Relaxed crystal structures

Be(OH)2 (P-4m2), relaxed in r2SCAN+rVV10:
{"group": "P-4m2", "cell": {"a": 2.79, "c": 4.214}, "sites": [["Be", "1a", 0, 0, 0], ["O", "2g", 0, 0.5, 0.2082], ["H", "2g", 0, 0.5, 0.4356]]}

Be(OH)2 (Cmc21), relaxed in r2SCAN+rVV10:
{"group": "Cmc2_1", "cell": {"a": 2.778, "b": 10.155, "c": 4.86}, "sites": [["Be", "4a", 0, 0.08, 0.091], ["O", "4a", 0, 0.0522, 0.7684], ["O", "4a", 0, 0.6682, 0.164], ["H", "4a", 0, 0.135, 0.671], ["H", "4a", 0, 0.6942, 0.3552]]}

Be(OH)2 (C2), relaxed in r2SCAN+rVV10:
{"group": "C2", "cell": {"a": 3.955, "b": 3.825, "c": 4.569, "beta": 95.4}, "sites": [["Be", "2a", 0, 0, 0], ["O", "4c", 0.2732, 0.2521, 0.1972], ["H", "4c", 0.1478, 0.4118, 0.3118]]}

Mg(OH)2 (R-3m), relaxed in r2SCAN+rVV10:
{"group": "R-3m", "cell": {"a": 3.121, "c": 14.573}, "sites": [["Mg", "3a", 0, 0, 0], ["O", "6c", 0, 0, 0.2619], ["H", "6c", 0, 0, 0.1961]]}
